Computed properties of TiVWFeCo8 (Cm)

TiVWFeCo8 was derived from TiVWCo9 (R3m; itself a constructed crystal) by replacing 11.1% of the Co by Fe in an ordered pattern.

Method
Structure relaxed by PBEsol in the program VASP. Also run on that structure: r2SCAN (VASP). Relaxed separately: the machine-learned potential PET-OMat-S.

Computing times, on virtual CPUs of a shared Intel Xeon server
Method | k-points | One run
PBEsol (VASP) | 7×7×7 | 2.5 min on 8 CPUs
r2SCAN (VASP) | 7×7×7 | 5.7 min on 12 CPUs
PET-OMat-S | n/a | under 1 s on 1 CPU
One run is the wall time to compute the 12-atom cell from scratch, at fixed geometry with those k-points, plus any analysis of its bands, orbitals and charges, which differs between methods.

The properties listed below are for a state with no moment on Co or Fe. The density of states is a broadened average over interpolated bands, and can be 20% or more from the value at the Fermi level itself.

Structure
The crystal is monoclinic (Cm). Its primitive cell in extended XYZ format, in Å:
12
Lattice="2.9743 3.1302 2.506 -2.968 -3.1206 2.4864 5.369 -3.1324 -2.4954" pbc="T T T"
Ti 5.368 -3.117 2.496
V 2.863 -2.729 -0.007
Fe 1.453 -4.316 1.291
Co 2.885 -2.82 2.494
Co 4.431 -1.195 1.199
Co 3.873 -4.671 -1.24
Co 5.339 -3.122 -0.003
Co 3.872 -4.664 1.226
Co 3.929 1.197 1.219
Co 2.485 -0.315 0.008
Co 0.956 -1.923 1.289
W 2.49 -0.372 2.505

Stability
At 0 K, PET-OMat-S finds no imaginary vibration in a supercell of 48 atoms. Its PBEsol energy of mixing from TiVWCo9 and TiVWFe9 in the R3m structure is +3 meV/atom.

Properties
Property | Method and value
Formation energy (eV/atom) | PBEsol gives −0.197, PET-OMat-S gives −0.162
Volume per atom (Å³) | PBEsol gives 10.85, PET-OMat-S gives 11.35
Bulk modulus (GPa) | PET-OMat-S gives 181
Density of states within 0.4 eV of E_F (states/eV per atom) | PBEsol gives 1.21, r2SCAN gives 0.95

It has no band gap in PBEsol, and the states at the Fermi level are mainly Co d.